Relaxed structures from a DFT study of the coincidence interface of Al(111) with N-terminated TiN(111)

They can include metastable forms and reference structures, such as a clean host or a free molecule. Learned potentials proposed many of the starting structures, and made any amorphous part.

A slab (Al48N48Ti36), relaxed in r2SCAN with the first 24 atoms held:
132
Lattice="9.8873 2.4465 0 -7.0623 7.3394 0 0 0 28.4954" pbc="T T F"
Ti -1.172 1.223 21.268
Ti 3.772 2.446 21.268
Ti 0.947 3.261 21.268
Ti -1.878 4.077 21.268
Ti 5.89 4.485 21.268
Ti -4.703 4.892 21.268
Ti 3.066 5.3 21.268
Ti 0.241 6.116 21.268
Ti -2.584 6.931 21.268
Ti -5.409 7.747 21.268
Ti 2.359 8.154 21.268
Ti -0.466 8.97 21.268
N 2.124 2.038 22.491
N -0.701 2.854 22.491
N 7.068 3.261 22.491
N -3.526 3.669 22.491
N 4.243 4.077 22.491
N 1.418 4.892 22.491
N -1.407 5.708 22.491
N -4.232 6.523 22.491
N 3.536 6.931 22.491
N -7.057 7.339 22.491
N 0.711 7.747 22.491
N -2.114 8.562 22.491
Al 0.248 2.036 6.923
Al 3.065 2.038 6.948
Al 5.89 2.037 6.936
Al -3.996 4.484 6.948
Al -1.173 4.486 6.936
Al 1.649 4.482 6.914
Al 4.483 4.483 6.914
Al 7.301 4.492 6.923
Al -5.407 6.931 6.936
Al 0.241 6.932 6.948
Al 3.065 6.936 6.914
Al 1.648 9.373 6.923
Al -2.584 6.931 6.968
Al 0.237 3.653 9.2
Al 3.07 3.663 9.22
Al 5.906 3.674 9.2
Al 1.646 6.115 9.22
Al 4.481 6.122 9.22
Al 3.053 8.573 9.2
Al -1.172 1.223 9.253
Al 1.654 1.224 9.265
Al 4.494 1.212 9.287
Al -2.586 3.669 9.265
Al -3.996 6.134 9.287
Al -1.189 6.107 9.287
Al 0.242 8.56 9.265
Al 3.066 5.3 11.444
Al 0.233 0.44 11.531
Al -1.196 2.831 11.531
Al 7.335 2.844 11.531
Al 1.653 2.884 11.502
Al 4.533 2.881 11.464
Al 0.237 5.239 11.464
Al 5.864 5.285 11.502
Al 1.679 7.732 11.502
Al 4.427 7.78 11.464
Al -2.636 5.27 11.57
Al -1.12 7.717 11.57
Al -3.997 7.806 11.57
Al 1.621 0.445 13.933
Al -1.172 1.223 13.934
Al 3.702 2.462 13.943
Al -1.894 4.03 13.933
Al 0.289 6.168 13.943
Al -2.584 6.931 13.857
Al 5.205 7.27 13.943
Al -0.417 8.979 13.933
Al 3.066 5.3 14.005
N 4.94 1.226 14.847
N -1.4 5.714 14.847
N -4.23 6.514 14.847
N 0.04 0.093 14.959
N 2.174 1.969 14.975
N -0.799 2.837 14.959
N 7.131 3.185 14.959
N -3.491 3.747 14.975
N 4.138 4.033 14.961
N 1.432 5.005 14.961
N 3.627 6.863 14.961
N 0.626 7.738 14.975
Ti 0.477 1.703 16.215
Ti 5.427 2.902 16.202
Ti 2.519 3.667 16.227
Ti -0.192 4.454 16.202
Ti 7.475 4.857 16.215
Ti 4.753 5.643 16.227
Ti 1.924 6.59 16.227
Ti 3.961 8.544 16.202
Ti 1.244 9.34 16.215
Ti -3.049 5.308 16.3
Ti -0.946 7.341 16.3
Ti -3.758 8.145 16.3
N 1.65 0.41 17.438
N -1.172 1.223 17.431
N 3.767 2.448 17.439
N -1.878 4.073 17.438
N -4.702 4.887 17.439
N 3.066 5.3 17.433
N 0.245 6.119 17.439
N -0.462 8.972 17.438
N 0.932 3.272 17.458
N 5.888 4.466 17.458
N -2.584 6.931 17.476
N 2.376 8.162 17.458
Ti 2.104 2.057 18.682
Ti -0.696 2.866 18.669
Ti 7.054 3.26 18.669
Ti 4.253 4.069 18.671
Ti 1.406 4.888 18.671
Ti -1.422 5.724 18.688
Ti 6.354 6.089 18.682
Ti -4.211 6.528 18.688
Ti 3.538 6.944 18.671
Ti -7.049 7.328 18.669
Ti 0.738 7.754 18.682
Ti -2.12 8.541 18.688
N 3.297 0.818 19.879
N 0.474 1.635 19.875
N 5.419 2.854 19.876
N 2.59 3.671 19.875
N -0.23 4.485 19.876
N 7.536 4.888 19.875
N -3.056 5.295 19.879
N 4.714 5.703 19.875
N -5.88 6.115 19.876
N 1.893 6.526 19.875
N -0.931 7.341 19.879
N 1.187 9.378 19.875

A slab (Al50N48Ti36), relaxed in r2SCAN with the first 24 atoms held:
134
Lattice="9.8873 2.4465 0 -7.0623 7.3394 0 0 0 28.4954" pbc="T T F"
Ti -1.162 1.207 21.268
Ti 3.782 2.43 21.268
Ti 0.957 3.245 21.268
Ti -1.868 4.061 21.268
Ti 5.901 4.469 21.268
Ti -4.693 4.876 21.268
Ti 3.076 5.284 21.268
Ti 0.251 6.1 21.268
Ti -2.574 6.915 21.268
Ti -5.399 7.731 21.268
Ti 2.37 8.138 21.268
Ti -0.455 8.954 21.268
N 2.134 2.022 22.491
N -0.691 2.838 22.491
N 7.078 3.245 22.491
N -3.516 3.653 22.491
N 4.253 4.061 22.491
N 1.428 4.876 22.491
N -1.397 5.692 22.491
N -4.222 6.507 22.491
N 3.547 6.915 22.491
N -7.047 7.323 22.491
N 0.722 7.731 22.491
N -2.103 8.546 22.491
Al -2.575 2.835 6.827
Al 0.252 2.836 6.844
Al 3.073 2.835 6.84
Al 5.899 2.84 6.827
Al 8.73 2.837 6.84
Al -3.988 5.288 6.84
Al -1.153 5.283 6.823
Al 1.66 5.292 6.823
Al 4.491 5.284 6.827
Al -2.576 7.73 6.844
Al 0.246 7.724 6.823
Al 3.077 7.733 6.844
Al -5.399 7.731 6.861
Al 0.266 4.466 9.127
Al -1.171 6.903 9.127
Al 1.658 6.929 9.127
Al -1.153 2.021 9.163
Al 1.681 2.021 9.202
Al 4.483 2.015 9.163
Al 7.31 2.035 9.156
Al -2.583 4.46 9.156
Al 3.088 4.465 9.156
Al 5.901 4.469 9.151
Al -3.997 6.901 9.202
Al 4.485 6.923 9.163
Al 3.069 9.378 9.202
Al 4.529 3.624 11.429
Al -1.096 3.676 11.397
Al 7.318 3.703 11.429
Al 0.251 6.1 11.376
Al 3.023 6.145 11.397
Al 5.855 6.079 11.429
Al -1.174 8.478 11.397
Al 3.119 1.131 11.49
Al 0.295 1.282 11.49
Al 1.757 3.7 11.452
Al -2.58 5.996 11.452
Al -5.486 6.1 11.49
Al 1.577 8.604 11.452
Al -1.137 1.207 13.832
Al 3.77 2.408 13.832
Al 5.901 4.469 13.814
Al -4.706 4.897 13.832
Al -5.399 7.731 13.828
Al 0.947 3.283 13.906
Al -1.863 4.164 13.881
Al 2.984 5.237 13.881
Al -2.536 6.905 13.906
Al 2.342 8.111 13.906
Al -0.369 8.898 13.881
N 2.132 2.01 14.846
N -0.702 2.85 14.816
N 7.084 3.253 14.812
N 4.256 4.052 14.812
N 6.362 6.101 14.812
N -4.231 6.516 14.846
N 3.542 6.899 14.816
N -7.035 7.327 14.846
N -2.087 8.55 14.816
N 1.48 4.8 14.966
N -1.489 5.685 14.966
N 0.762 7.814 14.966
Ti -0.205 4.535 16.21
Ti 1.834 6.487 16.21
Ti -0.876 7.277 16.21
Ti 0.489 1.61 16.282
Ti -2.337 2.434 16.263
Ti 5.432 2.834 16.263
Ti 2.615 3.634 16.287
Ti -3.067 5.285 16.287
Ti 4.72 5.692 16.263
Ti -5.868 6.104 16.282
Ti -3.756 8.138 16.282
Ti 1.204 9.38 16.287
N 0.955 3.25 17.44
N -1.867 4.064 17.435
N 5.901 4.469 17.441
N 3.073 5.284 17.435
N -2.569 6.915 17.44
N 2.367 8.134 17.44
N -0.453 8.951 17.435
N -1.158 1.228 17.456
N 3.799 2.416 17.456
N 0.251 6.1 17.451
N 5.174 7.315 17.456
N -5.399 7.731 17.457
Ti 2.15 2.015 18.683
Ti -0.693 2.837 18.676
Ti 7.087 3.26 18.677
Ti 4.261 4.046 18.677
Ti 1.426 4.878 18.671
Ti -1.394 5.692 18.671
Ti 6.354 6.101 18.677
Ti -4.236 6.497 18.683
Ti 3.548 6.913 18.676
Ti -7.049 7.34 18.683
Ti 0.721 7.728 18.671
Ti -2.102 8.548 18.676
N 0.487 1.62 19.879
N -2.338 2.434 19.876
N 5.433 2.835 19.876
N 2.607 3.653 19.874
N -0.219 4.473 19.875
N -3.046 5.283 19.874
N 4.72 5.691 19.876
N 1.895 6.506 19.875
N -0.923 7.32 19.875
N -3.747 8.135 19.879
N 4.013 8.544 19.879
N 1.192 9.363 19.874

A slab (Al50N48Ti36), relaxed in r2SCAN with the first 24 atoms held:
134
Lattice="9.8873 2.4465 0 -7.0623 7.3394 0 0 0 28.4954" pbc="T T F"
Ti -1.163 1.214 21.268
Ti 3.78 2.438 21.268
Ti 0.955 3.253 21.268
Ti -1.87 4.069 21.268
Ti 5.899 4.476 21.268
Ti -4.694 4.884 21.268
Ti 3.074 5.292 21.268
Ti 0.249 6.107 21.268
Ti -2.576 6.923 21.268
Ti -5.401 7.738 21.268
Ti 2.368 8.146 21.268
Ti -0.457 8.962 21.268
N 2.132 2.03 22.491
N -0.692 2.845 22.491
N 7.076 3.253 22.491
N -3.517 3.661 22.491
N 4.251 4.069 22.491
N 1.426 4.884 22.491
N -1.399 5.7 22.491
N -4.224 6.515 22.491
N 3.545 6.923 22.491
N -7.049 7.331 22.491
N 0.72 7.738 22.491
N -2.105 8.554 22.491
Al 0.246 0.407 6.823
Al -1.169 2.838 6.823
Al 1.663 2.848 6.844
Al 4.485 2.849 6.841
Al 7.32 2.844 6.823
Al -2.577 5.294 6.828
Al 0.253 5.291 6.841
Al 5.897 5.292 6.844
Al -3.986 7.738 6.828
Al -1.165 7.736 6.828
Al 1.663 7.736 6.844
Al 4.484 7.735 6.841
Al 3.074 5.292 6.861
Al 0.244 2.044 9.127
Al 7.302 4.464 9.127
Al 1.677 9.367 9.127
Al 3.071 2.038 9.163
Al 5.89 2.021 9.156
Al -3.993 4.469 9.163
Al -1.166 4.488 9.156
Al 1.654 4.492 9.203
Al 4.476 4.462 9.203
Al -5.389 6.919 9.156
Al -2.576 6.923 9.151
Al 0.258 6.922 9.163
Al 3.092 6.921 9.203
Al -1.163 1.214 11.377
Al 4.441 1.194 11.429
Al 1.609 1.26 11.397
Al -2.588 3.592 11.397
Al -3.947 6.078 11.429
Al -1.159 6.157 11.429
Al 0.315 8.577 11.397
Al 5.893 3.557 11.452
Al 0.162 3.718 11.452
Al 2.987 3.661 11.49
Al 4.53 6.032 11.49
Al 1.705 6.182 11.49
Al 3.167 8.6 11.452
Al 3.767 2.458 13.832
Al 3.074 5.292 13.828
Al 0.274 6.108 13.832
Al -2.576 6.923 13.814
Al 5.181 7.309 13.832
Al 6.611 1.725 13.882
Al 0.928 3.225 13.906
Al -1.783 4.013 13.882
Al 5.937 4.466 13.906
Al -5.492 7.692 13.882
Al 2.357 8.184 13.906
N 2.128 2.014 14.816
N -3.501 3.665 14.816
N 4.242 4.077 14.846
N 1.438 4.888 14.846
N -1.393 5.707 14.812
N -4.22 6.506 14.812
N 3.542 6.911 14.846
N 0.708 7.75 14.816
N -2.114 8.555 14.812
N -0.653 2.928 14.966
N 6.984 3.246 14.966
N 2.891 9.701 14.966
Ti 0.42 1.602 16.21
Ti 8.268 2.096 16.21
Ti -2.29 2.392 16.21
Ti 5.407 2.846 16.287
Ti 2.605 3.666 16.282
Ti -0.21 4.495 16.287
Ti -3.044 5.289 16.263
Ti 4.717 5.699 16.282
Ti 1.9 6.511 16.282
Ti -0.926 7.334 16.263
Ti -3.757 8.146 16.263
Ti 4.026 8.535 16.287
N 0.952 3.249 17.44
N -1.867 4.066 17.436
N 5.904 4.476 17.44
N -2.576 6.923 17.441
N -5.404 7.738 17.436
N 2.365 8.151 17.44
N -0.456 8.965 17.436
N -1.163 1.214 17.451
N 3.76 2.43 17.456
N -4.678 4.871 17.456
N 3.074 5.292 17.457
N 0.253 6.129 17.456
Ti 2.134 2.028 18.676
Ti -0.693 2.843 18.671
Ti 7.079 3.254 18.671
Ti -3.516 3.663 18.676
Ti 4.237 4.059 18.683
Ti 1.424 4.901 18.683
Ti -1.389 5.714 18.677
Ti -4.216 6.5 18.677
Ti 3.561 6.916 18.683
Ti -7.05 7.333 18.671
Ti 0.718 7.738 18.676
Ti -2.122 8.555 18.677
N 0.481 1.621 19.875
N -2.338 2.435 19.875
N 5.427 2.844 19.874
N 2.599 3.659 19.879
N -0.222 4.478 19.874
N -3.043 5.289 19.876
N 4.726 5.697 19.879
N -5.87 6.107 19.874
N 1.898 6.52 19.879
N -0.927 7.335 19.876
N -3.757 8.145 19.876
N 1.192 9.373 19.875

A slab (Al51N48Ti36), relaxed in r2SCAN with the first 24 atoms held:
135
Lattice="9.8873 2.4465 0 -7.0623 7.3394 0 0 0 28.4954" pbc="T T F"
Ti 1.649 0.41 21.268
Ti -1.176 1.226 21.268
Ti 6.592 1.633 21.268
Ti 3.767 2.449 21.268
Ti 0.942 3.264 21.268
Ti -1.883 4.08 21.268
Ti 5.886 4.488 21.268
Ti -4.708 4.895 21.268
Ti 3.061 5.303 21.268
Ti 0.236 6.118 21.268
Ti -2.589 6.934 21.268
Ti 2.355 8.157 21.268
N 0.001 0.002 22.491
N 4.944 1.226 22.491
N 2.119 2.041 22.491
N -0.706 2.857 22.491
N 7.063 3.264 22.491
N -3.531 3.672 22.491
N 4.238 4.08 22.491
N 1.413 4.895 22.491
N -1.412 5.711 22.491
N -4.237 6.526 22.491
N 3.532 6.934 22.491
N 0.707 7.749 22.491
Al 0.471 0.82 6.775
Al 3.296 0.818 6.77
Al -0.941 3.265 6.769
Al 1.885 3.27 6.781
Al 4.711 3.264 6.775
Al 7.535 3.264 6.769
Al -5.184 5.708 6.781
Al -2.355 5.71 6.775
Al 0.473 5.71 6.8
Al 3.296 5.712 6.8
Al 6.121 5.71 6.769
Al -0.936 8.154 6.781
Al 1.883 8.156 6.8
Al -2.353 2.449 9.062
Al 3.288 2.443 9.112
Al 6.126 2.435 9.094
Al 8.971 2.438 9.111
Al 0.481 2.46 9.094
Al -3.78 4.898 9.094
Al -0.944 4.923 9.111
Al 4.687 4.879 9.111
Al -5.17 7.338 9.112
Al -2.354 7.351 9.112
Al 1.869 4.901 9.161
Al 3.299 7.326 9.161
Al 0.484 7.352 9.161
Al -0.916 1.677 11.317
Al 6.147 4.036 11.317
Al -2.404 4.08 11.317
Al 1.858 1.63 11.391
Al 4.719 1.657 11.391
Al 3.214 4.011 11.432
Al 0.359 4.154 11.42
Al 4.701 6.392 11.42
Al -3.75 6.506 11.391
Al -0.959 6.632 11.432
Al 3.398 8.936 11.432
Al 0.592 9.033 11.42
Al 1.884 6.526 11.5
Al 3.75 2.477 13.815
Al 0.956 3.256 13.837
Al -4.707 4.911 13.837
Al 3.058 5.339 13.819
Al 0.269 6.103 13.819
Al -2.556 6.935 13.815
Al -5.43 7.72 13.815
Al 2.325 8.136 13.819
Al -0.484 8.965 13.837
Al 8.686 3.642 13.865
Al -1.844 4.073 13.865
Al 5.872 4.525 13.865
N 4.939 1.226 14.81
N 2.121 2.036 14.81
N 9.874 2.443 14.82
N -0.699 2.842 14.825
N 7.047 3.266 14.825
N -3.521 3.685 14.825
N 4.24 4.094 14.82
N 1.425 4.89 14.836
N -1.4 5.702 14.82
N -4.233 6.531 14.81
N 3.53 6.947 14.836
N 0.696 7.742 14.836
Ti 3.296 0.818 16.259
Ti 0.47 1.633 16.27
Ti -2.353 2.449 16.281
Ti 5.416 2.858 16.27
Ti 2.596 3.68 16.271
Ti -0.228 4.487 16.277
Ti -3.059 5.302 16.27
Ti 4.706 5.717 16.277
Ti 1.884 6.526 16.277
Ti -0.937 7.333 16.271
Ti 3.993 8.566 16.271
Ti 1.173 9.375 16.277
N 1.65 0.41 17.441
N -1.176 1.224 17.446
N 6.589 1.631 17.445
N 3.767 2.448 17.441
N 0.946 3.262 17.445
N -1.881 4.081 17.446
N 5.884 4.488 17.446
N -4.708 4.899 17.445
N 3.062 5.304 17.449
N 0.237 6.117 17.449
N -2.59 6.935 17.441
N 2.354 8.157 17.449
Ti 0.001 0.004 18.676
Ti 4.943 1.225 18.673
Ti 2.12 2.04 18.673
Ti -0.705 2.856 18.677
Ti 7.062 3.264 18.677
Ti -3.53 3.673 18.677
Ti 4.239 4.079 18.676
Ti 1.414 4.894 18.677
Ti -1.413 5.71 18.676
Ti -4.237 6.528 18.673
Ti 3.532 6.935 18.677
Ti 0.706 7.749 18.677
N 3.296 0.818 19.875
N 0.472 1.633 19.876
N 8.24 2.041 19.876
N -2.353 2.449 19.877
N 5.415 2.856 19.876
N 2.591 3.671 19.876
N -0.235 4.487 19.876
N -3.06 5.303 19.876
N 4.709 5.711 19.876
N -5.884 6.119 19.876
N 1.884 6.526 19.877
N -0.942 7.342 19.876

A slab (Al51N48Ti36), relaxed in r2SCAN with the first 24 atoms held:
135
Lattice="9.8873 2.4465 0 -7.0623 7.3394 0 0 0 28.4954" pbc="T T F"
Ti 1.648 0.408 21.268
Ti -1.177 1.223 21.268
Ti 6.592 1.631 21.268
Ti 3.767 2.446 21.268
Ti 0.942 3.262 21.268
Ti -1.883 4.077 21.268
Ti 5.885 4.485 21.268
Ti -4.708 4.893 21.268
Ti 3.06 5.301 21.268
Ti 0.235 6.116 21.268
Ti -2.59 6.932 21.268
Ti 2.354 8.155 21.268
N 0 0 22.491
N 4.944 1.223 22.491
N 2.119 2.039 22.491
N -0.706 2.854 22.491
N 7.062 3.262 22.491
N -3.531 3.67 22.491
N 4.237 4.077 22.491
N 1.412 4.893 22.491
N -1.412 5.708 22.491
N -4.237 6.524 22.491
N 3.531 6.932 22.491
N 0.706 7.747 22.491
Al 0.63 1.131 6.777
Al 3.461 1.13 6.773
Al -0.776 3.581 6.772
Al 2.046 3.583 6.778
Al 4.873 3.575 6.772
Al 7.695 3.581 6.776
Al -5.02 6.025 6.772
Al -2.191 6.023 6.777
Al 0.635 6.027 6.802
Al 3.461 6.025 6.781
Al 6.284 6.024 6.766
Al -0.775 8.469 6.794
Al 2.042 8.47 6.802
Al 9.127 2.749 9.13
Al -2.177 2.767 9.072
Al 0.642 2.764 9.106
Al 3.452 2.753 9.107
Al 6.301 2.756 9.108
Al -3.615 5.222 9.08
Al -0.783 5.233 9.12
Al 2.027 5.204 9.142
Al 4.858 5.193 9.083
Al 3.448 7.638 9.13
Al -5.019 7.659 9.108
Al -2.187 7.674 9.125
Al 0.638 7.659 9.183
Al -2.256 4.442 11.325
Al 6.349 4.406 11.316
Al 4.852 6.737 11.349
Al 2.037 1.936 11.411
Al -0.737 1.973 11.357
Al 4.926 2.017 11.402
Al 3.419 4.326 11.384
Al 0.526 4.421 11.423
Al -6.37 6.756 11.423
Al -3.622 6.87 11.371
Al 7.81 1.982 11.464
Al 2.019 6.762 11.486
Al -0.829 6.933 11.468
Al 3.756 2.467 13.813
Al 0.934 3.255 13.821
Al 8.675 3.627 13.842
Al 3.044 5.351 13.832
Al 0.265 6.114 13.819
Al -2.538 6.924 13.83
Al -5.41 7.737 13.811
Al 2.336 8.163 13.818
Al -0.482 8.947 13.824
Al -1.862 4.064 13.87
Al 5.867 4.495 13.872
Al -4.699 4.91 13.862
N 2.118 2.039 14.807
N 9.88 2.45 14.821
N -0.708 2.84 14.818
N 7.043 3.256 14.829
N -3.527 3.673 14.828
N 4.23 4.089 14.815
N 1.422 4.892 14.83
N -1.397 5.696 14.829
N -4.227 6.527 14.81
N 3.534 6.95 14.833
N 0.704 7.745 14.84
N -2.125 8.558 14.818
Ti 0.467 1.631 16.264
Ti 5.414 2.849 16.271
Ti 2.593 3.675 16.266
Ti -0.229 4.488 16.275
Ti 7.531 4.891 16.28
Ti -3.058 5.299 16.277
Ti 4.707 5.712 16.279
Ti 1.884 6.53 16.277
Ti -0.936 7.333 16.275
Ti -3.765 8.152 16.261
Ti 3.995 8.567 16.271
Ti 1.171 9.374 16.276
N 1.648 0.41 17.44
N -1.177 1.222 17.445
N 3.764 2.445 17.441
N 0.944 3.26 17.442
N -1.881 4.077 17.447
N 5.883 4.484 17.447
N -4.709 4.896 17.446
N 3.06 5.301 17.447
N 0.237 6.115 17.45
N -2.59 6.932 17.444
N 2.354 8.157 17.449
N -0.474 8.969 17.447
Ti 0 0.002 18.675
Ti 4.942 1.223 18.674
Ti 2.119 2.038 18.672
Ti -0.706 2.854 18.676
Ti 7.061 3.263 18.677
Ti -3.531 3.67 18.678
Ti 4.237 4.076 18.676
Ti 1.413 4.892 18.676
Ti -1.413 5.707 18.677
Ti -4.238 6.525 18.675
Ti 3.532 6.933 18.677
Ti 0.706 7.747 18.678
N 3.295 0.816 19.875
N 0.471 1.632 19.875
N 8.239 2.04 19.876
N -2.354 2.447 19.876
N 5.414 2.854 19.876
N 2.59 3.669 19.875
N -0.235 4.485 19.876
N -3.061 5.301 19.876
N 4.708 5.708 19.876
N -5.885 6.117 19.876
N 1.884 6.524 19.877
N -0.942 7.339 19.876

A slab (Al52N48Ti36), relaxed in r2SCAN with the first 24 atoms held:
136
Lattice="9.8873 2.4465 0 -7.0623 7.3394 0 0 0 28.4954" pbc="T T F"
Ti 1.651 0.411 21.268
Ti -1.173 1.226 21.268
Ti 6.595 1.634 21.268
Ti 3.77 2.45 21.268
Ti 0.945 3.265 21.268
Ti -1.88 4.081 21.268
Ti 5.889 4.488 21.268
Ti -4.705 4.896 21.268
Ti 3.064 5.304 21.268
Ti 0.239 6.119 21.268
Ti -2.586 6.935 21.268
Ti 2.358 8.158 21.268
N 0.004 0.003 22.491
N 4.947 1.226 22.491
N 2.122 2.042 22.491
N -0.703 2.857 22.491
N 7.066 3.265 22.491
N -3.528 3.673 22.491
N 4.241 4.081 22.491
N 1.416 4.896 22.491
N -1.409 5.712 22.491
N -4.234 6.527 22.491
N 3.535 6.935 22.491
N 0.71 7.75 22.491
Al -0.238 0.397 6.611
Al -1.643 2.862 6.585
Al 1.193 2.861 6.579
Al 3.997 2.867 6.579
Al 6.846 2.859 6.611
Al -0.23 5.274 6.617
Al 2.589 5.291 6.579
Al 5.391 5.317 6.617
Al -1.649 7.75 6.585
Al 4.008 7.747 6.585
Al -4.445 7.767 6.617
Al 1.172 7.763 6.611
Al -3.057 5.304 6.711
Al -0.171 2.061 8.86
Al 5.371 2.085 8.86
Al 6.773 4.519 8.89
Al -0.23 6.869 8.89
Al 2.58 6.873 8.86
Al -5.826 6.969 8.89
Al 2.588 2.064 9.032
Al -1.639 4.448 9.045
Al 1.202 4.481 9.032
Al 3.989 4.473 9.032
Al -3.025 6.96 9.045
Al 5.381 6.95 9.045
Al 8.243 2.042 9.106
Al -1.624 1.858 11.04
Al 3.13 8.232 11.04
Al -0.789 8.268 11.04
Al 0.964 1.219 11.338
Al 5.532 3.489 11.338
Al 1.283 6.31 11.338
Al 3.731 1.234 11.421
Al -3.169 3.774 11.402
Al -0.088 3.907 11.421
Al 4.136 5.878 11.421
Al -1.676 5.972 11.402
Al -4.325 6.166 11.402
Al 2.593 3.673 11.463
Al 8.243 2.042 11.905
Al 3.774 2.487 13.822
Al 0.976 3.243 13.822
Al -1.846 4.074 13.805
Al 5.88 4.505 13.82
Al 3.03 5.289 13.822
Al 0.229 6.103 13.82
Al -2.597 6.968 13.805
Al 5.16 7.317 13.805
Al -5.392 7.75 13.82
Al -1.148 1.206 13.876
Al 6.6 1.666 13.876
Al 2.327 8.147 13.876
N 4.957 1.243 14.814
N 2.135 2.038 14.835
N -0.694 2.841 14.814
N -3.528 3.678 14.817
N 4.238 4.094 14.835
N 1.406 4.887 14.835
N -1.413 5.708 14.817
N -4.229 6.525 14.817
N 3.516 6.936 14.814
N 7.064 3.292 14.856
N -7.035 7.331 14.856
N 0.688 7.735 14.856
Ti 3.303 0.823 16.267
Ti 0.483 1.629 16.277
Ti 8.243 2.042 16.288
Ti -2.355 2.453 16.271
Ti 5.418 2.868 16.277
Ti 2.593 3.673 16.273
Ti -0.23 4.483 16.267
Ti -3.057 5.304 16.251
Ti 4.706 5.713 16.267
Ti -5.876 6.121 16.271
Ti 1.878 6.522 16.277
Ti -0.939 7.337 16.271
N 1.657 0.41 17.445
N -1.172 1.229 17.447
N 6.592 1.634 17.447
N 3.77 2.45 17.446
N 0.946 3.265 17.446
N -1.88 4.083 17.441
N 5.888 4.493 17.445
N -4.702 4.895 17.441
N 3.063 5.304 17.446
N 0.235 6.116 17.445
N -2.588 6.933 17.441
N 2.359 8.156 17.447
Ti 0.005 0.002 18.679
Ti 4.947 1.226 18.677
Ti 2.124 2.042 18.676
Ti -0.703 2.858 18.677
Ti 7.066 3.267 18.679
Ti -3.528 3.675 18.673
Ti 4.24 4.082 18.676
Ti 1.415 4.895 18.676
Ti -1.411 5.71 18.673
Ti -4.231 6.526 18.673
Ti 3.535 6.935 18.677
Ti 0.708 7.749 18.679
N 3.3 0.818 19.876
N 0.474 1.634 19.876
N 8.243 2.042 19.877
N -2.35 2.45 19.876
N 5.419 2.858 19.876
N 2.593 3.673 19.877
N -0.233 4.488 19.876
N -3.057 5.304 19.876
N 4.712 5.713 19.876
N -5.881 6.119 19.876
N 1.886 6.528 19.876
N -0.938 7.343 19.876

A slab (Al49N48Ti36), relaxed in r2SCAN with the first 24 atoms held:
133
Lattice="9.8873 2.4465 0 -7.0623 7.3394 0 0 0 28.4954" pbc="T T F"
Ti 1.648 0.408 21.268
Ti -1.177 1.223 21.268
Ti 6.592 1.631 21.268
Ti 3.767 2.446 21.268
Ti 0.942 3.262 21.268
Ti -1.883 4.077 21.268
Ti 5.885 4.485 21.268
Ti -4.708 4.893 21.268
Ti 3.06 5.301 21.268
Ti 0.235 6.116 21.268
Ti -2.59 6.932 21.268
Ti 2.354 8.155 21.268
N 0 0 22.491
N 4.944 1.223 22.491
N 2.119 2.039 22.491
N -0.706 2.854 22.491
N 7.062 3.262 22.491
N -3.531 3.67 22.491
N 4.237 4.077 22.491
N 1.412 4.893 22.491
N -1.412 5.708 22.491
N -4.237 6.524 22.491
N 3.531 6.932 22.491
N 0.706 7.747 22.491
Al -2.012 2.69 6.917
Al 0.819 2.687 6.94
Al 6.45 2.703 6.948
Al 9.271 2.684 6.903
Al -3.424 5.138 6.92
Al -0.605 5.116 6.942
Al 2.227 5.135 6.927
Al 5.043 5.129 6.936
Al -4.84 7.59 6.933
Al -2.014 7.575 6.938
Al 0.816 7.58 6.908
Al 3.649 7.592 6.919
Al 3.632 2.682 6.952
Al 5.039 1.838 9.246
Al -0.617 1.885 9.238
Al -2.038 4.288 9.229
Al 0.841 4.311 9.234
Al 6.447 4.356 9.247
Al -0.597 6.737 9.219
Al -6.274 6.795 9.2
Al -3.433 6.759 9.236
Al 2.253 6.774 9.183
Al 5.091 6.768 9.242
Al 0.801 9.203 9.199
Al 2.218 1.879 9.274
Al 3.662 4.321 9.261
Al 0.949 5.971 11.423
Al 2.177 8.43 11.448
Al 3.574 1.002 11.527
Al 0.721 1.131 11.53
Al 5.107 3.403 11.489
Al 2.313 3.54 11.533
Al -0.6 3.572 11.477
Al 7.809 3.558 11.456
Al -2.108 5.825 11.461
Al -4.943 5.995 11.453
Al 3.837 5.968 11.492
Al -0.61 8.249 11.462
Al 3.747 2.454 13.843
Al 0.954 3.253 13.843
Al -1.858 4.103 13.804
Al 5.883 4.451 13.806
Al -2.616 6.973 13.836
Al -1.082 1.183 13.888
Al 3.046 5.327 13.901
Al 0.248 6.206 13.909
Al 5.071 7.316 13.853
Al -5.451 7.729 13.896
Al -0.427 8.947 13.933
N -3.521 3.661 14.691
N -0.699 2.866 14.833
N 7.08 3.26 14.815
N 4.236 4.066 14.842
N 1.401 4.901 14.832
N -1.42 5.72 14.815
N -4.244 6.516 14.818
N 4.93 1.237 14.852
N 2.126 2.046 14.861
N 0.038 0.084 14.968
N 3.585 6.854 14.96
N 0.617 7.735 14.974
Ti 1.902 6.59 16.215
Ti 3.939 8.545 16.207
Ti 1.228 9.333 16.212
Ti 3.294 0.822 16.285
Ti 0.486 1.651 16.294
Ti 5.408 2.854 16.282
Ti 2.589 3.668 16.286
Ti -0.231 4.487 16.273
Ti 7.539 4.886 16.258
Ti -3.062 5.306 16.257
Ti 4.714 5.688 16.276
Ti -0.965 7.335 16.294
N -1.177 1.223 17.435
N 6.597 1.632 17.441
N -1.886 4.077 17.437
N 5.902 4.474 17.45
N 3.064 5.307 17.439
N 0.238 6.12 17.439
N 5.177 7.337 17.427
N -5.419 7.741 17.442
N 3.767 2.447 17.459
N 0.944 3.283 17.462
N -2.612 6.921 17.456
N 2.357 8.155 17.452
Ti 2.117 2.056 18.685
Ti -0.699 2.87 18.678
Ti 7.061 3.265 18.674
Ti 4.256 4.072 18.681
Ti 1.412 4.894 18.679
Ti -1.431 5.707 18.678
Ti 6.363 6.101 18.673
Ti -4.236 6.521 18.673
Ti 3.532 6.935 18.669
Ti 0.709 7.748 18.672
Ti -2.132 8.551 18.684
Ti 2.823 9.783 18.672
N 0.469 1.633 19.876
N -2.352 2.444 19.875
N 5.418 2.851 19.879
N 2.591 3.675 19.88
N -0.234 4.49 19.877
N -3.065 5.298 19.875
N 4.711 5.709 19.873
N 1.886 6.528 19.876
N -0.943 7.338 19.875
N -3.771 8.152 19.879
N 3.998 8.562 19.875
N 1.179 9.376 19.876
